Relaxed structures from a DFT study of interstitial H near the interface of amorphous Al2O3 on amorphous InGaZn4O7

They can include metastable forms and reference structures, such as a clean host or a free molecule. Learned potentials proposed many of the starting structures, and made any amorphous part.

A periodic cell (Al52Ga11HIn11O155Zn44, charge -1), relaxed in r2SCAN:
274
Lattice="11 0 0 0 11 0 0 0 25.5228" pbc="T T T"
O 2.186 0.33 0.092
Al 3.615 1.373 0.106
Zn 3.561 4.406 0.074
Zn 0.535 1.314 0.192
O 5.486 3.9 0.22
O 8.573 7.806 0.172
Al 10.683 4.578 0.331
Zn 2.267 6.942 0.309
Zn 10.534 7.915 0.447
Zn 5.076 8.615 0.417
Ga 6.643 0.551 0.523
In 7.614 5.856 0.627
O 7.035 9.79 0.611
O 3.19 8.826 0.804
Zn 8.625 2.349 1.407
O 2.984 5.629 1.453
O 6.027 7.237 1.489
O 10.422 1.569 1.838
O 3.947 1.895 1.757
O 6.876 1.406 2.135
O 7.764 4.022 2.055
O 10.852 4.481 2.128
O 0.843 7.614 2.091
In 7.748 8.475 2.134
In 5.703 3.227 2.291
Zn 4.461 6.536 2.394
Zn 1.338 5.726 2.574
O 8.729 6.626 2.558
Zn 2.337 8.889 2.629
Zn 10.717 10.915 2.809
O 9.534 9.385 2.968
Ga 3.034 0.95 3.078
O 1.664 10.67 3.076
Zn 0.33 2.792 3.158
O 4.847 4.892 3.34
Zn 10.464 7.688 3.529
In 8.942 4.835 3.633
O 3.779 7.918 3.635
O 6.943 9.6 3.666
Zn 6.307 0.637 3.85
O 2.14 2.428 3.832
O 4.402 10.988 3.833
O 5.486 2.525 4.392
O 1.933 5.466 4.444
Zn 5.251 8.968 4.443
Ga 8.642 10.029 4.612
O 10.191 3.374 4.7
In 3.411 3.848 4.673
O 10.28 0.173 4.803
Zn 5.72 5.765 4.844
O 0.906 8.361 4.854
O 9.943 6.303 5.05
Zn 2.593 7.3 5.083
Zn 1.011 10.307 5.227
O 7.551 5.027 5.264
O 7.663 0.452 5.361
O 6.343 7.395 5.573
Zn 4.299 0.531 5.709
In 0.37 4.821 5.753
O 8.912 8.645 5.8
Zn 9.431 1.587 5.906
Ga 8.117 6.867 5.911
O 4.635 4.667 6.1
O 2.446 0.235 6.179
In 6.451 3.248 6.174
O 5.06 9.764 6.212
O 1.838 3.58 6.649
In 10.738 7.931 6.609
O 3.257 7.726 6.837
Zn 6.646 10.801 6.911
O 5.404 1.464 7.045
Zn 1.526 1.649 7.003
O 8.202 2.483 7.129
Zn 5.351 8.16 7.253
O 0.576 6.149 7.439
O 0.768 9.504 7.431
Zn 2.821 9.597 7.415
O 10.712 1.488 7.576
O 8.748 6.888 7.722
Zn 4.682 5.119 7.98
O 6.25 4.04 8.202
Zn 2.351 6.782 8.226
O 6.756 9.607 8.421
Zn 9.709 2.871 8.522
Ga 1.99 3.82 8.514
O 5.592 6.758 8.532
Zn 4.238 1.171 8.573
Zn 0.057 10.844 8.617
Zn 6.981 2.344 8.775
Zn 7.307 5.621 8.84
O 2.557 2.092 8.858
O 3.849 10.288 8.93
Zn 10.259 5.697 8.962
O 3.118 5.116 9.118
In 8.352 8.498 9.138
O 8.793 4.463 9.32
O 0.411 3.974 9.413
O 9.518 10.136 9.65
O 2.339 7.733 9.841
O 5.688 1.376 9.923
O 8.562 2.034 10.033
Zn 5.697 10.219 10.066
O 1.168 10.947 10.233
O 10.428 7.128 10.253
O 7.53 7.063 10.392
Zn 5.529 7.265 10.397
In 2.844 9.589 10.703
Ga 8.573 0.369 10.783
In 2.136 1.674 10.957
Ga 8.421 3.641 11.092
Ga 1.073 7.251 11.057
Zn 3.493 5.077 11.215
O 4.774 8.832 11.241
O 6.598 3.864 11.321
O 7.173 10.395 11.332
Ga 5.398 2.44 11.39
O 3.694 3.151 11.429
Zn 0.442 4.34 11.379
Zn 10.781 9.954 11.391
Zn 8.968 6.932 11.716
O 3.456 0.295 11.841
O 9.632 4.866 11.793
O 4.951 6.126 11.94
O 1.731 5.735 11.983
O 1.189 8.798 12.047
O 9.797 0.428 12.133
O 0.747 2.612 12.202
O 9.38 8.684 12.555
Zn 6.442 5.226 12.764
O 8.43 2.584 12.885
Zn 4.774 7.845 12.985
Zn 7.769 9.663 13.011
O 5.597 1.629 13.144
Ga 10.169 1.941 13.163
Al 4.095 0.518 13.437
O 8.006 6.191 13.47
Zn 9.675 5.22 13.727
Zn 10.92 8.57 13.698
O 3.026 7.521 13.826
Al 2.001 6.051 13.93
O 0.2 6.615 14.029
O 6.425 8.402 14.039
Ga 7.123 2.349 14.155
Zn 1.562 2.603 14.156
Zn 4.342 3.226 14.154
O 2.783 4.422 14.161
O 3.192 1.633 14.354
O 10.505 3.658 14.37
O 6.247 4.048 14.365
O 4.232 9.965 14.35
O 0.124 1.129 14.461
O 7.237 10.772 14.591
Al 7.653 7.296 14.819
Al 2.845 8.87 14.94
O 1.189 9.527 14.887
Al 5.836 9.82 15.214
O 9.257 7.758 15.498
Al 0.252 10.871 15.632
O 1.724 5.991 15.814
O 7.814 1.924 15.852
Al 0.088 6.755 15.874
O 4.35 5.741 15.981
Al 8.127 0.181 16.072
Al 10.789 3.784 16.08
Al 2.916 4.556 16.072
Al 5.936 4.837 16.061
O 6.759 6.473 16.066
O 9.623 10.26 16.099
O 1.527 3.26 16.181
O 4.653 3.285 16.184
O 10.158 5.402 16.536
O 5.351 0.201 16.553
O 3.177 8.363 16.589
O 6.489 9.002 16.648
O 0.879 0.541 17.05
Al 4.875 1.822 17.134
O 7.455 4.33 17.107
O 0.253 8.067 17.118
Al 9.507 8.651 17.092
O 9.877 2.928 17.256
Al 1.659 1.982 17.432
Al 3.696 6.524 17.466
Al 7.994 2.635 17.567
Al 8.748 5.457 17.645
Al 6.585 7.52 17.661
O 7.71 0.053 17.813
Al 1.861 8.555 17.816
O 3.3 1.511 17.919
O 3.082 4.806 17.862
O 8.361 7.191 17.935
Al 6.08 10.276 17.985
O 6.196 2.401 18.241
O 5.301 6.455 18.406
O 2.579 7.213 18.669
O 9.478 9.428 18.739
O 1.165 2.977 18.794
O 2.144 9.976 18.805
O 5.946 8.803 19.023
O 8.841 1.927 19.109
Al 10.283 3.06 19.083
Al 3.272 0.28 19.207
O 9.251 4.627 19.172
O 5.049 0.122 19.325
Al 8.953 0.131 19.27
Al 2.523 4.16 19.36
Al 5.771 3.146 19.762
Al 9.911 8.335 20.047
O 3.965 3.197 20.066
O 1.25 5.261 20.078
Al 5.332 5.987 20.142
O 0.672 8.301 20.137
O 6.583 4.711 20.175
O 10.651 0.226 20.29
Al 2.101 6.951 20.353
Al 1.112 10.074 20.397
O 9.147 6.852 20.55
Al 5.033 8.699 20.572
O 7.722 10.847 20.58
Al 8.374 5.157 20.686
O 3.688 5.677 20.679
O 2.4 0.385 20.75
Al 6.068 0.387 20.858
O 10.798 2.937 20.855
O 3.289 8.404 20.996
O 5.864 2.1 21.17
O 5.87 7.26 21.24
Al 0.704 4.309 21.428
H 8.869 3.787 21.59
O 9.462 9.134 21.61
Al 10.756 1.394 21.681
O 5.276 10.034 21.678
Al 4.175 2.716 21.856
O 2.311 3.713 22.089
O 1.854 6.641 22.15
Al 8.388 10.475 22.231
Al 8.932 7.393 22.274
O 0.937 10.04 22.342
O 8.194 5.776 22.434
Al 2.349 0.315 22.542
O 9.216 1.166 22.515
Al 3.344 5.397 22.537
O 3.932 1.185 22.742
O 4.736 4.146 22.839
Al 2.95 8.125 22.761
O 10.85 4.811 22.912
O 1.073 1.591 22.971
O 7.558 8.149 23.044
O 6.838 0.316 23.057
Al 5.954 7.316 23.149
O 4.196 6.91 23.195
Al 8.971 4.471 23.258
O 10.419 7.522 23.294
Al 10.643 9.319 23.406
Al 5.057 10.614 23.413
O 7.456 3.376 23.512
O 3.226 9.901 23.515
Al 7.88 1.675 23.569
Al 0.792 6.361 23.634
Al 1.675 3.256 23.803
O 9.025 9.999 23.899
Al 6.016 4.283 24.066
O 2.299 5.111 24.105
O 1.906 7.905 24.224
O 5.681 8.947 24.163
O 6.397 5.983 24.35
Al 7.718 9.005 24.604
O 3.037 2.744 24.793
Al 2.125 9.6 25.05
O 5.045 0.478 25.107
O 0.413 3.157 25.113
O 9.091 4.689 25.091
O 0.306 9.582 25.123
O 8.062 1.462 25.296
O 0.34 6.149 25.417

A periodic cell (Al52Ga11HIn11O155Zn44, net moment 1 μB), relaxed in r2SCAN:
274
Lattice="11 0 0 0 11 0 0 0 25.5228" pbc="T T T"
Al 3.601 1.383 0.001
Zn 3.543 4.388 0.033
O 5.485 3.884 0.128
O 8.553 7.755 0.152
Zn 0.537 1.31 0.294
Al 10.659 4.59 0.383
Zn 2.204 7.033 0.44
Zn 5.072 8.63 0.376
Ga 6.605 0.496 0.505
Zn 10.494 7.905 0.485
O 6.979 9.728 0.569
In 7.54 5.804 0.67
O 3.193 8.879 0.772
Zn 8.581 2.283 1.429
O 2.97 5.601 1.41
O 5.98 7.195 1.398
O 3.91 1.905 1.651
O 10.375 1.543 1.851
O 7.728 3.97 2.041
O 6.828 1.366 2.098
O 0.873 7.608 2.08
In 7.728 8.442 2.126
O 10.829 4.484 2.161
In 5.669 3.205 2.28
Zn 4.442 6.513 2.385
O 8.639 6.568 2.515
Zn 1.355 5.683 2.607
Zn 2.364 8.93 2.662
Zn 10.724 10.883 2.842
O 1.667 10.714 2.904
Ga 3.03 0.975 3.03
O 9.531 9.343 2.958
Zn 0.306 2.769 3.187
O 4.848 4.882 3.328
In 8.923 4.812 3.633
Zn 10.509 7.698 3.557
O 3.784 7.915 3.611
O 6.939 9.588 3.646
Zn 6.308 0.624 3.843
O 2.146 2.447 3.789
O 4.389 10.993 3.779
O 5.47 2.506 4.386
Zn 5.245 8.971 4.442
O 1.941 5.474 4.464
Ga 8.635 10.013 4.611
O 10.171 3.352 4.716
In 3.407 3.845 4.707
O 10.278 0.156 4.805
Zn 5.729 5.769 4.833
O 0.939 8.4 4.847
O 9.946 6.323 5.012
Zn 2.607 7.3 5.088
O 7.662 0.448 5.342
O 7.555 5.028 5.271
Zn 0.968 10.324 5.362
O 6.354 7.408 5.559
Zn 4.316 0.592 5.651
In 0.36 4.817 5.766
O 8.92 8.655 5.824
Zn 9.439 1.605 5.894
Ga 8.129 6.87 5.907
O 4.664 4.676 6.105
O 2.472 0.281 6.162
In 6.461 3.256 6.178
O 5.031 9.79 6.203
In 10.759 7.947 6.613
O 1.877 3.597 6.659
O 3.293 7.732 6.834
Zn 6.638 10.82 6.903
O 5.412 1.48 7.035
Zn 1.55 1.678 7.018
O 8.212 2.476 7.14
Zn 5.388 8.166 7.235
O 0.6 6.178 7.439
O 0.806 9.542 7.408
Zn 2.926 9.633 7.352
O 10.736 1.496 7.582
O 8.748 6.878 7.73
Zn 4.704 5.135 7.983
O 6.267 4.045 8.222
Zn 2.375 6.811 8.226
O 6.765 9.62 8.411
Zn 9.726 2.884 8.518
Ga 2.006 3.854 8.523
O 5.62 6.774 8.538
Zn 4.255 1.202 8.562
Zn 0.077 10.854 8.625
Zn 7.015 2.345 8.774
Zn 7.324 5.63 8.84
O 2.598 2.143 8.921
Zn 10.271 5.726 8.938
O 3.881 10.317 8.924
O 3.146 5.137 9.149
In 8.362 8.511 9.128
O 8.819 4.479 9.342
O 0.429 4.014 9.425
O 9.548 10.136 9.687
O 5.707 1.401 9.928
O 2.384 7.738 9.86
O 8.592 2.043 10.058
Zn 5.717 10.238 10.06
O 10.454 7.147 10.252
O 1.181 10.975 10.254
O 7.549 7.09 10.425
Zn 5.545 7.297 10.391
In 2.865 9.622 10.673
Ga 8.589 0.375 10.805
In 2.155 1.709 10.983
Ga 1.097 7.267 11.05
Ga 8.45 3.683 11.086
Zn 3.49 5.126 11.196
O 6.628 3.908 11.338
O 4.783 8.857 11.251
O 7.201 10.363 11.334
Ga 5.437 2.479 11.374
Zn 0.433 4.404 11.372
Zn 10.809 9.981 11.396
O 3.744 3.209 11.603
Zn 9.003 6.949 11.72
O 3.485 0.322 11.82
O 9.629 4.939 11.841
O 4.954 6.151 11.941
O 1.723 5.779 12.054
O 1.206 8.81 12.052
O 9.791 0.41 12.191
O 0.738 2.668 12.183
Zn 6.492 5.315 12.741
O 9.411 8.629 12.675
O 8.461 2.635 12.858
Zn 4.747 7.851 12.968
Zn 7.76 9.584 13
O 5.644 1.619 13.117
Ga 10.186 1.977 13.127
Al 4.128 0.537 13.415
O 8.014 6.221 13.608
Zn 0.035 8.566 13.69
Zn 9.68 5.272 13.786
Zn 4.28 3.286 13.937
O 3.027 7.529 13.883
Al 2.017 6.074 13.996
Ga 7.11 2.434 14.077
Zn 1.57 2.674 14.15
O 6.348 8.314 14.113
O 2.696 4.429 14.237
O 3.198 1.658 14.304
O 6.177 4.078 14.301
O 0.247 6.647 14.255
O 4.242 9.986 14.334
O 0.191 1.248 14.44
O 10.49 3.705 14.41
O 7.218 10.636 14.589
O 1.252 9.618 14.846
Al 2.875 8.922 14.936
Al 7.59 7.304 14.954
Al 5.807 9.751 15.24
Al 0.378 10.988 15.56
O 7.802 1.897 15.727
O 9.062 7.786 15.846
Al 8.148 0.192 15.941
Al 5.896 4.77 16.012
O 4.36 5.693 15.993
O 1.868 6.021 16.041
O 9.719 10.404 15.95
O 4.558 3.248 16.09
Al 10.72 3.725 16.124
Al 2.979 4.415 16.125
Al 0.213 6.679 16.078
O 6.839 6.371 16.233
O 1.471 3.253 16.273
O 5.309 0.157 16.557
O 10.115 5.385 16.609
O 3.204 8.419 16.589
O 6.426 8.935 16.702
Al 9.742 8.943 16.95
Al 4.794 1.792 17.035
O 7.399 4.145 16.951
O 0.902 0.517 17.081
O 0.344 8.183 17.073
O 9.831 2.79 17.279
Al 3.48 6.5 17.355
Al 1.604 1.993 17.536
Al 7.913 2.504 17.5
Al 8.508 5.402 17.499
O 7.747 0.105 17.71
Al 6.406 7.48 17.777
Al 1.939 8.661 17.824
O 3.279 1.552 17.944
O 3.116 4.692 17.933
Al 6.086 10.289 17.974
O 6.108 2.367 18.126
O 4.994 6.595 18.415
O 7.758 6.619 18.566
O 2.404 7.184 18.615
O 9.462 9.428 18.642
O 2.258 10.035 18.85
O 1.093 2.948 18.939
Al 10.161 3.085 19.102
O 9.152 4.59 19.071
O 5.947 8.856 19.057
Al 8.943 0.135 19.219
O 8.705 1.932 19.188
Al 3.341 0.375 19.271
O 5.104 0.189 19.377
Al 2.49 4.198 19.462
Al 5.716 3.118 19.655
O 6.429 4.704 20.01
Al 5.17 5.937 20.04
Al 9.987 8.511 20.045
O 1.12 5.296 20.074
Al 8.169 5.637 20.128
O 0.716 8.419 20.123
O 10.657 0.255 20.228
O 4.008 2.999 20.184
Al 1.993 6.981 20.319
Al 1.175 10.15 20.399
H 7.489 2.077 20.498
O 9.324 7.002 20.452
Al 5.013 8.629 20.54
O 7.776 10.699 20.527
O 3.561 5.531 20.619
O 2.394 0.458 20.777
O 6.547 2.063 20.832
Al 6.144 0.288 20.893
O 10.508 3.026 20.931
O 3.285 8.331 20.96
O 5.836 7.149 21.162
Al 0.543 4.352 21.408
O 9.558 9.176 21.65
Al 10.734 1.419 21.651
O 5.283 9.942 21.655
Al 3.806 2.796 21.958
O 2.197 3.716 22.016
O 8.407 5.527 22.008
O 1.83 6.645 22.131
Al 9.034 7.284 22.182
Al 8.418 10.45 22.206
O 0.945 10.073 22.35
O 9.209 1.121 22.481
Al 3.296 5.419 22.516
Al 2.339 0.322 22.573
O 4.005 1.179 22.618
Al 2.956 8.107 22.742
O 4.688 4.12 22.781
O 6.803 0.348 22.89
O 1.05 1.639 22.909
O 10.822 4.733 22.988
O 7.633 7.95 22.974
O 4.207 6.877 23.146
Al 5.977 7.231 23.062
Al 8.946 4.564 23.348
O 10.44 7.467 23.265
O 7.535 3.369 23.373
Al 10.611 9.294 23.376
Al 5.067 10.547 23.37
Al 7.883 1.648 23.535
O 3.254 9.877 23.462
Al 0.834 6.365 23.684
Al 1.549 3.297 23.809
O 8.944 9.954 23.881
Al 6.018 4.217 23.976
O 2.259 5.091 24.049
O 5.756 8.878 24.08
O 6.533 5.877 24.163
O 1.943 7.875 24.225
O 3.035 2.745 24.625
Al 7.692 8.884 24.556
O 5.03 0.446 25.021
Al 2.102 9.588 25.013
O 9.067 4.728 25.117
O 0.281 9.529 25.081
O 0.4 3.157 25.181
O 7.985 1.452 25.252
O 2.155 0.359 25.406
O 0.334 6.145 25.43

A periodic cell (Al52Ga11HIn11O155Zn44, net moment 1 μB), relaxed in r2SCAN:
274
Lattice="11 0 0 0 11 0 0 0 25.5228" pbc="T T T"
Al 3.587 1.356 0.022
Zn 3.486 4.396 0.102
O 8.537 7.727 0.062
O 5.488 4.076 0.216
Zn 0.527 1.318 0.258
Al 10.616 4.518 0.327
Zn 2.173 7.014 0.433
Zn 10.48 7.885 0.431
Zn 5.03 8.577 0.364
Ga 6.557 0.484 0.609
In 7.55 5.737 0.579
O 7.019 9.736 0.626
O 3.163 8.867 0.757
O 5.974 7.173 1.366
Zn 8.589 2.265 1.49
O 2.929 5.617 1.454
O 3.933 1.879 1.669
O 10.385 1.52 1.842
O 7.722 3.948 2.033
O 0.848 7.604 2.045
O 10.785 4.447 2.119
In 7.705 8.377 2.138
O 6.811 1.373 2.175
In 5.661 3.219 2.321
Zn 4.445 6.505 2.381
O 8.63 6.511 2.396
Zn 1.289 5.662 2.592
Zn 2.361 8.915 2.647
Zn 10.715 10.857 2.823
O 9.516 9.313 2.946
O 1.665 10.696 2.94
Ga 3.03 0.966 3.048
Zn 0.299 2.757 3.176
O 4.829 4.886 3.351
In 8.913 4.812 3.607
Zn 10.535 7.712 3.553
O 3.783 7.91 3.604
O 6.935 9.557 3.649
O 2.139 2.445 3.78
O 4.386 10.978 3.797
Zn 6.292 0.614 3.892
O 5.427 2.505 4.42
O 1.908 5.473 4.447
Zn 5.229 8.974 4.452
Ga 8.627 9.997 4.602
O 10.16 3.35 4.7
In 3.38 3.849 4.724
O 10.266 0.145 4.785
O 0.944 8.4 4.839
Zn 5.708 5.776 4.854
O 9.925 6.329 4.961
Zn 2.604 7.287 5.077
O 7.545 5.029 5.253
Zn 0.982 10.336 5.323
O 7.657 0.427 5.352
O 6.351 7.41 5.569
Zn 4.318 0.604 5.671
In 0.334 4.82 5.754
O 8.92 8.652 5.828
Zn 9.432 1.597 5.885
Ga 8.127 6.867 5.905
O 4.644 4.684 6.118
O 2.471 0.291 6.153
In 6.451 3.266 6.185
O 5.025 9.791 6.215
O 1.863 3.603 6.644
In 10.763 7.965 6.607
O 3.287 7.731 6.82
Zn 6.639 10.809 6.919
Zn 1.544 1.679 7.016
O 5.427 1.476 7.054
O 8.209 2.481 7.127
Zn 5.385 8.166 7.245
Zn 2.924 9.634 7.347
O 0.586 6.184 7.418
O 0.811 9.556 7.393
O 10.727 1.499 7.569
O 8.742 6.867 7.724
Zn 4.695 5.132 7.998
O 6.261 4.043 8.225
Zn 2.37 6.809 8.212
O 6.767 9.605 8.421
Zn 9.719 2.886 8.509
Ga 1.999 3.859 8.51
O 5.611 6.771 8.543
Zn 4.256 1.201 8.572
Zn 0.075 10.86 8.614
Zn 7.011 2.339 8.768
Zn 7.317 5.63 8.842
O 2.596 2.147 8.899
Zn 10.259 5.728 8.924
O 3.882 10.316 8.922
O 3.13 5.142 9.149
In 8.375 8.502 9.132
O 8.811 4.477 9.335
O 0.419 4.02 9.404
O 9.545 10.143 9.676
O 2.368 7.751 9.836
O 5.711 1.395 9.933
O 8.586 2.045 10.055
Zn 5.719 10.232 10.066
O 10.438 7.157 10.233
O 1.19 10.984 10.235
O 7.545 7.086 10.422
Zn 5.544 7.292 10.396
In 2.866 9.622 10.672
Ga 8.583 0.376 10.802
In 2.168 1.712 10.968
Ga 1.085 7.274 11.027
Ga 8.448 3.683 11.082
Zn 3.488 5.121 11.207
O 6.63 3.911 11.342
O 4.781 8.852 11.251
O 7.198 10.368 11.343
Ga 5.447 2.478 11.379
Zn 0.428 4.408 11.354
Zn 10.816 10.003 11.377
O 3.749 3.201 11.574
Zn 8.996 6.956 11.721
O 3.482 0.321 11.826
O 9.624 4.944 11.827
O 4.959 6.145 11.945
O 1.714 5.788 12.032
O 1.198 8.818 12.027
O 9.796 0.422 12.175
O 0.749 2.673 12.157
O 9.398 8.641 12.662
Zn 6.5 5.314 12.753
O 8.467 2.637 12.873
Zn 4.755 7.846 12.973
Zn 7.756 9.596 13.014
O 5.66 1.617 13.122
Ga 10.197 1.986 13.113
Al 4.138 0.545 13.416
O 8.021 6.234 13.613
Zn 0.025 8.59 13.665
Zn 9.687 5.284 13.77
O 3.02 7.551 13.856
Zn 4.315 3.291 13.957
Al 2.01 6.093 13.976
Ga 7.128 2.418 14.104
Zn 1.59 2.687 14.117
O 6.343 8.307 14.126
O 2.74 4.456 14.197
O 0.229 6.675 14.213
O 3.222 1.682 14.303
O 6.202 4.072 14.31
O 4.244 9.999 14.338
O 0.209 1.246 14.409
O 10.534 3.723 14.365
O 7.23 10.616 14.621
O 1.24 9.617 14.828
Al 2.869 8.935 14.919
Al 7.605 7.32 14.964
Al 5.799 9.747 15.256
Al 0.37 10.992 15.54
O 7.788 1.873 15.771
O 9.06 7.834 15.873
Al 8.135 0.169 15.998
Al 5.909 4.762 16.024
O 4.395 5.732 15.96
O 1.852 6.043 15.968
Al 0.197 6.715 16.036
O 9.727 10.425 15.999
O 4.605 3.266 16.131
Al 10.758 3.762 16.08
Al 2.992 4.464 16.081
O 1.51 3.274 16.213
O 6.921 6.343 16.257
O 10.104 5.41 16.55
O 5.34 0.157 16.57
O 3.204 8.443 16.574
O 6.37 8.896 16.714
O 0.945 0.522 17.036
O 7.384 4.128 16.975
Al 9.746 8.968 17.012
Al 4.846 1.794 17.067
O 0.343 8.184 17.078
O 9.868 2.82 17.21
Al 3.53 6.532 17.347
Al 8.493 5.422 17.444
Al 1.65 1.997 17.459
Al 7.969 2.523 17.524
Al 6.448 7.47 17.806
Al 1.931 8.672 17.811
O 7.751 10.999 17.76
O 3.304 1.528 17.918
O 3.107 4.76 17.863
Al 6.083 10.259 17.995
O 6.163 2.311 18.204
O 5.046 6.56 18.409
O 7.806 6.614 18.591
O 2.465 7.227 18.606
O 9.503 9.406 18.739
O 1.13 2.955 18.847
O 2.163 10.045 18.855
Al 10.223 3.079 19.034
O 9.178 4.568 19.003
O 8.795 1.901 19.112
O 5.987 8.83 19.088
Al 3.296 0.347 19.248
Al 8.942 0.131 19.312
O 5.061 0.131 19.39
Al 2.513 4.181 19.365
Al 5.715 3.101 19.692
O 3.932 3.13 20.043
O 6.462 4.686 20.047
O 1.196 5.305 20.009
Al 8.194 5.523 20.112
Al 5.205 5.943 20.053
Al 9.982 8.391 20.116
O 0.713 8.373 20.155
Al 2.062 6.977 20.306
O 10.607 0.343 20.412
Al 1.119 10.152 20.45
Al 5.009 8.652 20.547
O 3.59 5.628 20.629
O 9.248 6.913 20.596
O 7.722 10.761 20.6
O 2.404 0.441 20.78
O 10.608 3.117 20.84
Al 6.076 0.386 20.923
O 3.29 8.368 20.97
O 5.914 2.141 21.166
O 5.845 7.168 21.179
Al 0.704 4.365 21.366
O 9.6 9.225 21.617
Al 10.691 1.605 21.734
O 5.347 9.934 21.693
Al 4.056 2.731 21.832
O 2.295 3.696 22.014
O 8.478 5.209 22.08
O 1.822 6.63 22.123
Al 8.053 9.883 22.159
Al 8.985 6.951 22.335
H 6.681 2.897 22.404
O 1.007 9.995 22.366
Al 3.305 5.41 22.5
Al 2.333 0.324 22.57
O 3.964 1.153 22.7
Al 2.911 8.118 22.739
O 4.673 4.174 22.759
O 7.649 8.076 22.823
O 6.853 0.267 22.929
O 1.064 1.626 22.919
O 9.351 2.165 22.875
O 10.984 4.677 22.959
Al 5.936 7.283 23.049
Al 9.244 4.041 23.195
O 4.186 6.916 23.162
O 7.029 3.084 23.333
O 10.401 7.426 23.267
Al 10.568 9.287 23.281
Al 5.032 10.575 23.397
O 3.268 9.847 23.492
Al 7.917 1.49 23.659
Al 0.838 6.329 23.679
Al 1.64 3.301 23.777
O 8.895 10.057 23.799
Al 5.887 4.312 24.029
O 2.302 5.107 24.068
O 6.558 5.934 24.088
O 5.816 8.876 24.112
O 1.898 7.853 24.23
Al 7.689 8.956 24.627
O 3.085 2.76 24.689
O 9.038 4.458 24.965
O 0.223 9.527 25.018
Al 2.057 9.575 24.993
O 5.027 0.413 25.071
O 0.477 3.148 25.16
O 2.139 0.339 25.419
O 7.951 1.422 25.362
O 0.262 6.094 25.404
